Relaxed structures from a DFT study of interstitial H at the metastable form of the coincidence interface of Si-terminated NiSi2(111) with O-terminated α-quartz SiO2(0001)

They can include metastable forms and reference structures, such as a clean host or a free molecule. Learned potentials proposed many of the starting structures, and made any amorphous part.

A periodic cell (HNi37O48Si94), relaxed in r2SCAN with the first 33 atoms held:
180
Lattice="9.52 3.2978 0 -7.616 6.5957 0 -0.1649 -0.3403 27.5244" pbc="T T T"
Si -4.725 6.438 22.574
Si 0.007 7.894 22.567
Si -1.216 3.281 22.749
Si 3.422 4.505 22.912
O 3.299 1.285 23.177
O 0.062 6.481 23.345
O -1.65 4.631 23.546
O 7.673 2.518 23.643
O -0.281 2.346 23.702
O 2.869 5.795 23.733
O -5.008 5.403 23.787
O 3.897 3.492 24.135
Si -0.904 5.771 24.498
Si 3.814 1.872 24.638
Si 0.181 2.374 25.287
Si 2.185 5.782 25.254
Si 0.182 8.958 25.283
Si -5.48 5.61 25.359
Si 5.989 5.664 25.499
Ni -1.783 7.681 25.869
Ni 2.107 1.283 26.104
Ni 4.049 4.513 26.11
Ni 0.314 4.602 26.08
Ni -1.708 1.211 26.214
Ni 2.094 7.889 26.163
Ni -3.618 4.494 26.277
Si 0.221 0.179 26.719
Si 5.904 3.304 26.705
Si 3.986 6.716 26.737
Si 2.149 3.438 26.804
Si -1.619 3.474 26.782
Si -3.626 6.698 26.785
Si 0.19 6.78 26.765
Si -1.54 8.132 0.688
Si 2.306 1.592 0.827
Si 4.209 4.817 0.814
Si 0.432 4.885 0.816
Si -1.504 1.584 0.893
Si -3.362 4.906 0.932
Si 2.294 8.181 0.865
Ni 6.118 3.722 1.606
Ni 4.224 7.038 1.598
Ni 0.373 7.086 1.643
Ni 0.401 0.492 1.66
Ni -1.457 3.78 1.681
Ni 2.318 3.775 1.692
Ni -3.41 7.098 1.677
Si 6.134 5.946 2.349
Si 0.425 2.675 2.413
Si 4.216 2.675 2.406
Si -5.314 5.964 2.36
Si -1.502 5.989 2.405
Si 2.292 5.986 2.356
Si 0.406 9.267 2.384
Si 6.125 3.754 3.923
Si 0.389 7.076 3.944
Si 4.214 7.064 3.922
Si 0.406 0.484 3.966
Si -1.479 3.78 3.972
Si 2.324 3.773 3.975
Si -3.397 7.088 3.965
Ni -5.305 5.966 4.7
Ni 2.297 5.987 4.695
Ni 6.125 5.957 4.679
Ni 0.412 9.265 4.733
Ni 0.425 2.68 4.759
Ni 4.233 2.68 4.754
Ni -1.508 5.981 4.754
Si -1.492 1.575 5.476
Si 2.331 1.567 5.505
Si -3.409 4.857 5.479
Si 0.408 4.89 5.498
Si 4.208 4.886 5.456
Si -1.49 8.176 5.53
Si 2.32 8.171 5.493
Si -5.287 5.977 7.05
Si 2.303 5.99 7.036
Si 6.119 5.959 7.016
Si 0.429 2.682 7.079
Si 4.234 2.674 7.08
Si -1.512 5.996 7.081
Si 0.424 9.258 7.071
Ni 4.197 4.887 7.745
Ni -1.489 1.571 7.777
Ni 2.345 1.575 7.819
Ni -3.413 4.845 7.793
Ni 0.402 4.912 7.81
Ni 2.343 8.168 7.81
Ni -1.487 8.182 7.868
Si -1.497 3.774 8.537
Si 0.441 0.486 8.578
Si 2.307 3.776 8.587
Si 6.109 3.8 8.577
Si -3.385 7.054 8.628
Si 0.423 7.122 8.641
Si 4.219 7.051 8.634
Si -1.439 1.57 10.118
Si 4.167 4.834 10.081
Si -3.403 4.824 10.177
Si 0.375 4.981 10.17
Si 2.369 8.215 10.207
Si 2.456 1.613 10.298
Si -1.545 8.256 10.349
Ni 0.491 0.51 10.823
Ni -1.469 3.772 10.776
Ni 2.199 3.893 10.828
Ni 6.165 3.929 10.827
Ni -3.332 6.93 10.88
Ni 4.223 7.042 10.921
Ni 0.446 7.224 10.906
Ni 4.199 2.693 11.459
Si 0.421 2.683 11.571
Si -5.273 5.984 11.627
Si 2.22 6.039 11.616
Si -3.357 2.761 11.699
Si 8.051 2.835 11.696
Si -1.372 6.009 11.673
H 5.347 3.525 12.232
Ni 4.041 4.938 12.478
Si -1.403 3.071 13.079
Si 3.588 2.858 13.552
Si 8.098 4.051 13.751
Si -0.918 5.235 13.876
Si 3.927 6.351 14.062
O 2.18 2.931 14.4
O 4.555 1.944 14.527
O 2.927 7.569 14.463
O -0.121 0.141 14.551
O 0.556 5.061 14.604
O 6.832 4.165 14.821
O -1.804 6.161 14.857
O 5.209 6.454 15.051
Si 1.429 3.946 15.416
Si 2.18 8.702 15.384
Si -2.632 7.358 15.554
Si 6.171 5.325 15.754
O 0.806 8.09 15.966
O -3.931 6.645 16.181
O 2.574 4.753 16.264
O -2.176 2.922 16.394
O 0.469 3.054 16.379
O -6.385 5.828 16.6
O -1.713 7.984 16.728
O 5.206 4.551 16.785
Si -0.194 8.201 17.236
Si -0.868 3.173 17.305
Si -4.966 6.137 17.296
Si 3.719 4.57 17.422
O -0.86 4.665 17.904
O 7.526 3.043 17.963
O -4.475 4.776 18.039
O 3.483 3.158 18.138
O 0.242 7.044 18.274
O 2.441 0.713 18.376
O 3.642 5.822 18.428
O -0.935 2.095 18.493
Si -0.319 5.721 19.004
Si 4.307 7.121 19.134
Si 2.989 2.008 19.157
Si 7.94 4.061 19.151
O 3.114 7.959 19.799
O 0.906 5.092 19.864
O -1.601 6.132 19.881
O 1.733 2.578 19.984
O -0.422 0.138 20.052
O 4.256 1.584 20.066
O 6.641 4.388 20.073
O -4.14 3.357 20.246
Si 1.128 3.804 20.837
Si 2.351 8.933 20.822
Si -2.448 7.094 20.852
Si 5.916 5.401 21.121
O -0.347 3.504 21.406
O -3.442 6.079 21.648
O -6.081 6.45 21.697
O -1.39 7.952 21.739
O 1.324 8.004 21.651
O 4.651 4.742 21.894
O 2.16 4.018 22.048
O -2.573 2.558 22.269

A periodic cell (HNi37O48Si94), relaxed in r2SCAN with the first 33 atoms held:
180
Lattice="9.52 3.2978 0 -7.616 6.5957 0 -0.1649 -0.3403 27.5244" pbc="T T T"
Si -4.725 6.438 22.574
Si 0.007 7.894 22.567
Si -1.216 3.281 22.749
Si 3.422 4.505 22.912
O 3.299 1.285 23.177
O 0.062 6.481 23.345
O -1.65 4.631 23.546
O 7.673 2.518 23.643
O -0.281 2.346 23.702
O 2.869 5.795 23.733
O -5.008 5.403 23.787
O 3.897 3.492 24.135
Si -0.904 5.771 24.498
Si 3.814 1.872 24.638
Si 0.181 2.374 25.287
Si 2.185 5.782 25.254
Si 0.182 8.958 25.283
Si -5.48 5.61 25.359
Si 5.989 5.664 25.499
Ni -1.783 7.681 25.869
Ni 2.107 1.283 26.104
Ni 4.049 4.513 26.11
Ni 0.314 4.602 26.08
Ni -1.708 1.211 26.214
Ni 2.094 7.889 26.163
Ni -3.618 4.494 26.277
Si 0.221 0.179 26.719
Si 5.904 3.304 26.705
Si 3.986 6.716 26.737
Si 2.149 3.438 26.804
Si -1.619 3.474 26.782
Si -3.626 6.698 26.785
Si 0.19 6.78 26.765
Si -1.546 8.13 0.69
Si 2.298 1.587 0.828
Si 4.202 4.813 0.815
Si 0.426 4.879 0.817
Si -1.512 1.578 0.894
Si -3.369 4.901 0.934
Si 2.287 8.176 0.866
Ni 6.108 3.719 1.612
Ni 4.216 7.034 1.6
Ni 0.366 7.08 1.645
Ni 0.392 0.485 1.665
Ni -1.463 3.774 1.687
Ni 2.311 3.767 1.692
Ni -3.417 7.095 1.679
Si 0.418 2.668 2.42
Si 4.207 2.67 2.414
Si 6.126 5.942 2.357
Si -5.321 5.959 2.363
Si -1.511 5.984 2.409
Si 2.285 5.977 2.357
Si 0.395 9.261 2.388
Si 6.109 3.749 3.93
Si 0.373 7.066 3.949
Si 4.2 7.055 3.925
Si 0.389 0.473 3.971
Si -1.489 3.77 3.979
Si 2.312 3.762 3.977
Si -3.41 7.081 3.967
Ni -5.319 5.958 4.701
Ni 2.282 5.974 4.696
Ni 6.111 5.953 4.691
Ni 0.388 9.253 4.74
Ni 0.417 2.666 4.771
Ni 4.218 2.672 4.769
Ni -1.523 5.97 4.758
Si -1.507 1.565 5.481
Si 2.321 1.553 5.522
Si -3.425 4.853 5.492
Si 0.392 4.879 5.503
Si 4.193 4.878 5.466
Si -1.51 8.163 5.549
Si 2.303 8.16 5.486
Si -5.308 5.965 7.05
Si 2.281 5.974 7.037
Si 6.103 5.952 7.029
Si 0.419 2.665 7.09
Si 4.218 2.666 7.097
Si -1.532 5.985 7.088
Si 0.393 9.242 7.077
Ni -1.503 1.556 7.777
Ni 2.335 1.553 7.847
Ni -3.435 4.845 7.812
Ni 0.379 4.896 7.816
Ni 4.181 4.885 7.76
Ni 2.316 8.154 7.792
Ni -1.515 8.163 7.899
Si -1.518 3.756 8.548
Si 0.419 0.467 8.58
Si 2.292 3.771 8.591
Si 6.09 3.788 8.584
Si 4.195 7.046 8.639
Si 0.399 7.105 8.643
Si -3.397 7.037 8.689
Si -1.45 1.546 10.122
Si 4.155 4.82 10.107
Si -3.432 4.799 10.181
Si 0.345 4.955 10.17
Si 2.308 8.18 10.166
Si 2.432 1.6 10.293
Si -1.576 8.248 10.432
Ni 0.48 0.477 10.829
Ni -1.511 3.742 10.787
Ni 2.163 3.883 10.834
Ni 6.147 3.92 10.81
Ni 4.191 7.055 10.926
Ni 0.423 7.198 10.905
Ni -3.354 6.892 10.996
Ni 4.158 2.703 11.373
Si 0.404 2.66 11.587
Si -5.354 5.938 11.624
Si 2.198 6.027 11.63
Si 8.003 2.817 11.7
Si -1.354 5.97 11.683
Si 6.119 6.002 11.729
Ni 4.045 4.967 12.453
H -4.089 6.571 12.456
Si -1.399 3.048 13.083
Si 3.708 2.929 13.523
Si 8.065 4.037 13.753
Si -0.897 5.207 13.883
Si 3.931 6.366 14.049
O 2.289 2.959 14.385
O -0.141 0.135 14.537
O 4.632 1.923 14.46
O 2.936 7.583 14.464
O 0.593 5.045 14.574
O 6.823 4.158 14.844
O -1.772 6.137 14.87
O 5.216 6.462 15.039
Si 1.481 3.941 15.39
Si 2.183 8.713 15.383
Si -2.601 7.359 15.53
Si 6.179 5.344 15.756
O 0.824 8.089 15.983
O -3.917 6.667 16.15
O 0.503 3.047 16.34
O 2.591 4.769 16.265
O -2.151 2.94 16.371
O -6.371 5.861 16.581
O -1.7 7.992 16.715
O 5.221 4.592 16.808
Si -0.187 8.206 17.243
Si -0.831 3.172 17.275
Si -4.95 6.166 17.274
Si 3.727 4.604 17.431
O -0.816 4.659 17.887
O 7.529 3.046 17.973
O -4.468 4.809 18.034
O 3.502 3.198 18.16
O 2.458 0.751 18.344
O 0.238 7.052 18.287
O 3.634 5.864 18.425
O -0.907 2.09 18.46
Si -0.312 5.718 19.003
Si 7.939 4.084 19.145
Si 4.299 7.162 19.129
Si 3.003 2.028 19.154
O 3.1 8.01 19.773
O 0.909 5.097 19.875
O -1.608 6.113 19.87
O 1.741 2.582 19.983
O 6.629 4.442 20.042
O -0.449 0.17 20.086
O 4.264 1.581 20.059
O -4.169 3.395 20.261
Si 1.13 3.803 20.84
Si -2.445 7.085 20.843
Si 2.339 8.955 20.826
Si 5.904 5.429 21.115
O -0.346 3.5 21.405
O -3.443 6.08 21.645
O -6.084 6.458 21.703
O -1.385 7.942 21.728
O 1.327 8.007 21.653
O 4.649 4.75 21.89
O 2.159 4.013 22.055
O -2.578 2.568 22.263

A periodic cell (HNi37O48Si94), relaxed in r2SCAN with the first 33 atoms held:
180
Lattice="9.52 3.2978 0 -7.616 6.5957 0 -0.1649 -0.3403 27.5244" pbc="T T T"
Si -4.725 6.438 22.574
Si 0.007 7.894 22.567
Si -1.216 3.281 22.749
Si 3.422 4.505 22.912
O 3.299 1.285 23.177
O 0.062 6.481 23.345
O -1.65 4.631 23.546
O 7.673 2.518 23.643
O -0.281 2.346 23.702
O 2.869 5.795 23.733
O -5.008 5.403 23.787
O 3.897 3.492 24.135
Si -0.904 5.771 24.498
Si 3.814 1.872 24.638
Si 0.181 2.374 25.287
Si 2.185 5.782 25.254
Si 0.182 8.958 25.283
Si -5.48 5.61 25.359
Si 5.989 5.664 25.499
Ni -1.783 7.681 25.869
Ni 2.107 1.283 26.104
Ni 4.049 4.513 26.11
Ni 0.314 4.602 26.08
Ni -1.708 1.211 26.214
Ni 2.094 7.889 26.163
Ni -3.618 4.494 26.277
Si 0.221 0.179 26.719
Si 5.904 3.304 26.705
Si 3.986 6.716 26.737
Si 2.149 3.438 26.804
Si -1.619 3.474 26.782
Si -3.626 6.698 26.785
Si 0.19 6.78 26.765
Si -1.549 8.129 0.689
Si 2.299 1.589 0.828
Si 4.201 4.814 0.815
Si 0.427 4.88 0.816
Si -1.512 1.579 0.895
Si -3.371 4.902 0.933
Si 2.285 8.18 0.866
Ni 6.108 3.718 1.608
Ni 4.213 7.036 1.6
Ni 0.363 7.081 1.639
Ni 0.392 0.49 1.668
Ni -1.465 3.778 1.681
Ni 2.313 3.771 1.696
Ni -3.42 7.093 1.684
Si 6.125 5.943 2.349
Si 0.417 2.674 2.418
Si 4.207 2.67 2.415
Si -5.324 5.96 2.368
Si -1.511 5.986 2.41
Si 2.281 5.982 2.36
Si 0.395 9.262 2.385
Si 6.11 3.747 3.926
Si 0.372 7.069 3.942
Si 4.196 7.058 3.924
Si 0.39 0.484 3.974
Si -1.494 3.777 3.973
Si 2.315 3.765 3.979
Si -3.416 7.079 3.973
Ni -5.328 5.958 4.714
Ni 2.278 5.98 4.697
Ni 6.109 5.952 4.678
Ni 0.394 9.256 4.732
Ni 0.411 2.684 4.769
Ni 4.224 2.667 4.773
Ni -1.523 5.975 4.759
Si -1.508 1.569 5.47
Si 2.313 1.562 5.513
Si -3.425 4.851 5.483
Si 0.389 4.891 5.519
Si 4.19 4.88 5.455
Si 2.296 8.16 5.506
Si -1.501 8.165 5.553
Si 6.094 5.949 7.015
Si 2.277 5.976 7.04
Si 0.41 2.687 7.088
Si 4.222 2.655 7.101
Si -5.317 5.969 7.063
Si -1.539 5.989 7.089
Si 0.399 9.249 7.07
Ni 4.174 4.874 7.741
Ni -1.507 1.565 7.763
Ni 2.318 1.568 7.827
Ni -3.442 4.836 7.794
Ni 0.373 4.918 7.845
Ni 2.306 8.151 7.827
Ni -1.492 8.163 7.908
Si -1.53 3.762 8.545
Si 0.415 0.482 8.576
Si 2.286 3.772 8.597
Si 6.09 3.795 8.567
Si -3.411 7.044 8.641
Si 4.196 7.035 8.628
Si 0.398 7.117 8.705
Si -1.466 1.569 10.102
Si 4.166 4.8 10.086
Si -3.448 4.808 10.18
Si 0.325 4.972 10.192
Si 2.34 8.209 10.19
Si 2.417 1.61 10.314
Si -1.575 8.259 10.445
Ni 0.451 0.499 10.817
Ni -1.526 3.749 10.788
Ni 2.144 3.902 10.842
Ni 6.137 3.932 10.79
Ni -3.373 6.916 10.889
Ni 4.179 7.038 10.909
Ni 0.427 7.223 11.027
Ni 4.148 2.699 11.376
Si 0.392 2.665 11.591
Si -5.313 5.982 11.635
Si 2.26 6.005 11.602
Si 7.978 2.882 11.691
Si -1.443 5.973 11.682
Si 6.111 6.006 11.723
Ni 4.066 4.961 12.455
H 1.162 6.837 12.466
Si -1.418 3.053 13.083
Si 3.704 2.897 13.515
Si 8.07 4.044 13.763
Si -0.913 5.204 13.881
Si 3.932 6.346 14.064
O 2.286 2.95 14.377
O -0.135 0.127 14.53
O 4.634 1.915 14.469
O 2.938 7.57 14.467
O 0.588 5.035 14.555
O 6.831 4.153 14.856
O -1.768 6.13 14.889
O 5.216 6.452 15.052
Si 1.479 3.937 15.377
Si 2.187 8.706 15.381
Si -2.601 7.353 15.539
Si 6.182 5.336 15.768
O 0.823 8.087 15.977
O -3.917 6.663 16.162
O 0.502 3.049 16.335
O 2.593 4.766 16.251
O -2.151 2.937 16.38
O -6.373 5.858 16.582
O -1.699 7.99 16.722
O 5.221 4.582 16.817
Si -0.184 8.205 17.242
Si -0.828 3.172 17.277
Si -4.953 6.159 17.279
Si 3.722 4.596 17.426
O -0.812 4.658 17.89
O 7.535 3.046 17.97
O -4.474 4.797 18.032
O 3.488 3.187 18.148
O 0.246 7.051 18.285
O 2.453 0.737 18.356
O 3.626 5.854 18.423
O -0.9 2.088 18.461
Si -0.309 5.72 19.003
Si 7.945 4.081 19.144
Si 4.296 7.15 19.128
Si 2.998 2.023 19.154
O 3.101 7.998 19.777
O 0.909 5.1 19.879
O -1.607 6.12 19.866
O 1.738 2.583 19.984
O 6.636 4.436 20.044
O -0.442 0.165 20.081
O 4.263 1.586 20.058
O -4.167 3.384 20.256
Si 1.13 3.804 20.841
Si -2.446 7.089 20.842
Si 2.342 8.95 20.825
Si 5.906 5.423 21.114
O -0.346 3.5 21.405
O -3.443 6.082 21.643
O -6.083 6.455 21.701
O -1.385 7.944 21.729
O 1.327 8.006 21.653
O 4.65 4.747 21.89
O 2.159 4.012 22.056
O -2.578 2.567 22.263

A periodic cell (HNi37O48Si94), relaxed in r2SCAN with the first 33 atoms held:
180
Lattice="9.52 3.2978 0 -7.616 6.5957 0 -0.1649 -0.3403 27.5244" pbc="T T T"
Si -4.725 6.438 22.574
Si 0.007 7.894 22.567
Si -1.216 3.281 22.749
Si 3.422 4.505 22.912
O 3.299 1.285 23.177
O 0.062 6.481 23.345
O -1.65 4.631 23.546
O 7.673 2.518 23.643
O -0.281 2.346 23.702
O 2.869 5.795 23.733
O -5.008 5.403 23.787
O 3.897 3.492 24.135
Si -0.904 5.771 24.498
Si 3.814 1.872 24.638
Si 0.181 2.374 25.287
Si 2.185 5.782 25.254
Si 0.182 8.958 25.283
Si -5.48 5.61 25.359
Si 5.989 5.664 25.499
Ni -1.783 7.681 25.869
Ni 2.107 1.283 26.104
Ni 4.049 4.513 26.11
Ni 0.314 4.602 26.08
Ni -1.708 1.211 26.214
Ni 2.094 7.889 26.163
Ni -3.618 4.494 26.277
Si 0.221 0.179 26.719
Si 5.904 3.304 26.705
Si 3.986 6.716 26.737
Si 2.149 3.438 26.804
Si -1.619 3.474 26.782
Si -3.626 6.698 26.785
Si 0.19 6.78 26.765
Si -1.547 8.129 0.689
Si 2.298 1.588 0.827
Si 4.202 4.813 0.813
Si 0.424 4.88 0.816
Si -1.513 1.578 0.893
Si -3.372 4.901 0.932
Si 2.287 8.175 0.865
Ni 6.109 3.719 1.608
Ni 4.215 7.031 1.6
Ni 0.364 7.08 1.644
Ni 0.392 0.485 1.66
Ni -1.467 3.775 1.682
Ni 2.309 3.771 1.69
Ni -3.419 7.093 1.678
Si 0.416 2.669 2.41
Si 4.206 2.671 2.406
Si 6.124 5.941 2.357
Si -5.323 5.957 2.36
Si -1.512 5.983 2.404
Si 2.283 5.979 2.359
Si 0.396 9.262 2.384
Si 6.109 3.748 3.924
Si 0.373 7.066 3.945
Si 4.198 7.052 3.924
Si 0.39 0.473 3.966
Si -1.495 3.77 3.973
Si 2.31 3.765 3.973
Si -3.413 7.078 3.965
Ni 6.11 5.949 4.693
Ni -5.322 5.953 4.699
Ni 2.28 5.976 4.7
Ni 0.392 9.254 4.733
Ni 0.411 2.669 4.755
Ni 4.217 2.671 4.753
Ni -1.526 5.969 4.753
Si -1.506 1.564 5.477
Si 2.315 1.553 5.499
Si -3.426 4.85 5.491
Si 0.388 4.878 5.497
Si 4.19 4.874 5.463
Si -1.51 8.163 5.531
Si 2.301 8.161 5.495
Si 6.099 5.948 7.031
Si -5.313 5.959 7.049
Si 2.28 5.973 7.042
Si 0.406 2.669 7.072
Si 4.214 2.661 7.077
Si -1.537 5.982 7.081
Si 0.399 9.244 7.068
Ni -1.501 1.557 7.777
Ni 2.322 1.557 7.807
Ni -3.438 4.844 7.812
Ni 0.372 4.896 7.809
Ni 4.176 4.869 7.758
Ni 2.314 8.155 7.812
Ni -1.512 8.165 7.869
Si -1.523 3.757 8.547
Si 0.42 0.47 8.583
Si 2.28 3.767 8.573
Si 6.093 3.785 8.567
Si 4.192 7.033 8.637
Si 0.392 7.103 8.645
Si -3.405 7.047 8.655
Si -1.47 1.539 10.125
Si 4.15 4.777 10.108
Si 2.393 1.595 10.227
Si -3.436 4.8 10.2
Si 0.337 4.948 10.166
Si 2.323 8.173 10.204
Si -1.572 8.24 10.358
Ni 0.457 0.476 10.831
Ni -1.516 3.737 10.789
Ni 2.158 3.859 10.81
Ni 6.131 3.888 10.796
Ni -3.384 6.911 10.939
Ni 4.19 7.009 10.916
Ni 0.41 7.185 10.91
Ni 4.138 2.656 11.469
Si 0.397 2.654 11.585
Si -5.344 5.922 11.614
Si 2.186 6 11.623
Si 7.983 2.805 11.71
Si -1.398 5.961 11.674
Si 6.122 5.972 11.718
H 3.952 1.37 12.295
Ni 4.035 4.955 12.463
Si -1.411 3.057 13.085
Si 3.732 2.97 13.61
Si 8.066 4.04 13.757
Si -0.913 5.228 13.88
Si 3.93 6.372 14.04
O 2.279 2.967 14.405
O -0.142 0.133 14.54
O 2.924 7.577 14.457
O 4.655 2.017 14.594
O 0.577 5.049 14.574
O 6.834 4.178 14.858
O -1.757 6.198 14.857
O 5.213 6.471 15.031
Si 1.462 3.951 15.4
Si 2.185 8.711 15.383
Si -2.581 7.384 15.582
Si 6.174 5.359 15.763
O 0.831 8.09 16.002
O -3.896 6.663 16.168
O 0.484 3.052 16.343
O 2.57 4.781 16.279
O -2.171 2.964 16.395
O -6.356 5.856 16.571
O 5.206 4.602 16.804
O -1.679 7.964 16.791
Si -0.842 3.193 17.286
Si -4.943 6.164 17.278
Si -0.159 8.209 17.278
Si 3.716 4.611 17.436
O -0.804 4.686 17.885
O 7.552 3.062 17.982
O -4.466 4.808 18.042
O 3.496 3.201 18.161
O 2.454 0.751 18.344
O 0.282 7.066 18.329
O 3.63 5.866 18.436
O -0.911 2.116 18.477
Si -0.294 5.727 19.016
Si 4.294 7.167 19.137
Si 3.005 2.026 19.153
Si 7.943 4.103 19.157
O 3.094 8.023 19.768
O 0.921 5.087 19.882
O -1.593 6.116 19.882
O 1.746 2.572 19.993
O 6.624 4.452 20.042
O -0.449 0.19 20.103
O 4.271 1.578 20.051
O -4.179 3.404 20.274
Si 1.133 3.793 20.846
Si -2.442 7.087 20.845
Si 2.336 8.963 20.828
Si 5.9 5.435 21.119
O -0.346 3.494 21.405
O -3.444 6.082 21.643
O 1.324 8.008 21.649
O -6.085 6.459 21.707
O -1.388 7.947 21.734
O 4.646 4.749 21.889
O 2.157 4.005 22.064
O -2.58 2.57 22.267

A slab (HNi37O48Si94, net moment 3.8 μB), relaxed in r2SCAN with the first 33 atoms held:
180
Lattice="9.52 3.2978 0 -7.616 6.5957 0 0 0 39.92" pbc="T T F"
Si -4.725 6.438 15.118
Si 0.007 7.894 15.111
Si -1.216 3.281 15.294
Si 3.422 4.505 15.457
O 3.299 1.285 15.722
O 0.062 6.481 15.89
O -1.65 4.631 16.091
O -0.281 2.346 16.247
O 0.057 9.114 16.187
O -5.008 5.403 16.331
O 2.869 5.795 16.277
O 3.897 3.492 16.68
Si -0.904 5.771 17.042
Si 3.814 1.872 17.183
Si 0.181 2.374 17.831
Si 2.185 5.782 17.799
Si 0.182 8.958 17.827
Si -5.48 5.61 17.904
Si 5.989 5.664 18.043
Ni -1.783 7.681 18.413
Ni 2.107 1.283 18.648
Ni 0.314 4.602 18.624
Ni 4.049 4.513 18.654
Ni 2.094 7.889 18.708
Ni -3.618 4.494 18.822
Ni 7.812 4.509 18.758
Si 5.904 3.304 19.25
Si 0.221 0.179 19.264
Si 2.149 3.438 19.348
Si -1.619 3.474 19.327
Si -3.626 6.698 19.329
Si 3.986 6.716 19.282
Si 0.19 6.78 19.31
O 2.367 9.023 6.498
O -2.16 7.376 6.634
O 0.922 4.121 6.865
O 5.605 5.746 6.885
O 2.719 2.309 7.579
O 7.405 3.976 7.666
O -0.724 0.844 8.047
Si 1.934 9.235 8.041
O 4.072 2.456 8.07
Si 1.76 3.574 8.132
Si -2.753 7.575 8.123
Si 6.478 5.286 8.164
O -3.748 6.404 8.602
O 0.892 8.163 8.634
O -2.021 3.091 8.764
O 2.733 4.647 8.854
O -6.348 6.037 9.071
O 0.669 3.003 9.19
O 5.407 4.819 9.292
O -1.659 7.823 9.289
Si -4.889 6.229 9.723
Si -0.811 3.177 9.826
Si -0.18 8.155 9.832
Si 3.93 4.667 9.937
O -0.831 4.639 10.507
O 7.409 2.967 10.631
O -4.493 4.939 10.627
O 2.664 0.953 10.652
O 3.83 3.35 10.872
O 3.706 5.947 10.898
O 0.284 7.016 10.878
O -1.076 2.081 10.984
Si 3.141 2.12 11.643
Si -0.282 5.693 11.583
Si 7.877 4.063 11.708
Si 4.317 7.218 11.66
O 3.102 8.006 12.36
O 1.822 2.609 12.458
O 0.938 5.095 12.479
O -1.553 6.091 12.498
O 4.264 1.532 12.646
O 9.079 3.497 12.618
O 6.614 4.413 12.676
O 5.367 6.723 12.803
Si 1.166 3.765 13.372
Si -2.432 7.06 13.414
Si 2.332 8.979 13.363
Si 5.895 5.463 13.666
O -0.311 3.441 13.963
O -3.429 6.056 14.234
O 1.32 8.034 14.207
O -6.095 6.474 14.27
O -1.409 7.941 14.333
O 4.644 4.797 14.465
O 2.167 3.958 14.629
O -2.6 2.6 14.844
Si -1.715 7.778 20.763
Si 2.132 1.241 20.897
Si 0.256 4.527 20.887
Si 4.038 4.469 20.884
Si 2.12 7.826 20.936
Si 7.839 4.528 20.961
Si -3.539 4.55 21.003
Ni 0.222 0.137 21.727
Ni 5.939 3.371 21.675
Ni 0.201 6.726 21.712
Ni 4.047 6.693 21.676
Ni -1.641 3.424 21.756
Ni 2.144 3.427 21.762
Ni -3.591 6.741 21.755
Si -5.494 5.615 22.437
Si 2.119 5.632 22.43
Si 5.95 5.591 22.422
Si 0.225 8.912 22.441
Si 0.249 2.323 22.468
Si 4.038 2.323 22.474
Si -1.678 5.635 22.463
Si 0.216 0.129 24.034
Si -1.67 3.422 24.044
Si 2.144 3.418 24.046
Si 5.937 3.4 23.993
Si -3.586 6.73 24.042
Si 0.213 6.715 24.016
Si 4.03 6.715 24.002
Ni 0.239 2.325 24.812
Ni 4.049 2.325 24.828
Ni -5.501 5.618 24.79
Ni -1.686 5.626 24.806
Ni 2.125 5.63 24.778
Ni 5.926 5.599 24.761
Ni 0.217 8.904 24.787
Si -3.588 4.509 25.534
Si 7.84 4.514 25.528
Si 2.142 1.227 25.575
Si 0.223 4.531 25.558
Si 4.019 4.52 25.561
Si -1.679 7.815 25.6
Si 2.119 7.815 25.567
Si 0.241 2.333 27.136
Si -5.487 5.627 27.135
Si -1.693 5.637 27.137
Si 2.116 5.621 27.126
Si 5.922 5.598 27.103
Si 0.219 8.901 27.127
Si 4.054 2.315 27.162
Ni -3.589 4.502 27.832
Ni 7.843 4.508 27.816
Ni 2.154 1.243 27.89
Ni 0.21 4.548 27.863
Ni 4.009 4.511 27.88
Ni -1.67 7.808 27.937
Ni 2.116 7.813 27.881
Si 0.25 0.135 28.633
Si -1.677 3.403 28.613
Si 5.954 3.419 28.675
Si -3.579 6.7 28.709
Si 4.023 6.715 28.667
Si 2.081 3.435 28.751
Si 0.216 6.729 28.757
Si 4.023 4.411 30.193
Si -3.562 4.468 30.189
Si 7.926 4.477 30.174
Si 0.173 4.6 30.249
Si 2.124 7.828 30.245
Si 2.251 1.281 30.326
Si -1.728 7.819 30.442
Ni 0.316 0.161 30.862
Ni -1.64 3.353 30.853
Ni 6.079 3.469 30.913
Ni 4.046 6.737 30.922
Ni -3.569 6.539 30.97
Ni 1.951 3.552 31.071
Ni 0.217 6.764 31.052
Ni 4.024 2.337 31.334
Si 6.015 5.6 31.601
Si -1.686 5.541 31.827
Si 0.322 8.983 31.838
Si -5.489 5.657 31.87
Si 2.052 5.765 31.926
Si 0.194 2.29 32.064
Ni 4.016 4.675 32.429
Si 2.824 2.801 33.126
Si -1.748 3.521 33.213
Si -7.387 6.64 33.246
Si 3.552 6.986 33.344
Si 5.523 5.876 33.914
H 5.814 5.212 35.21
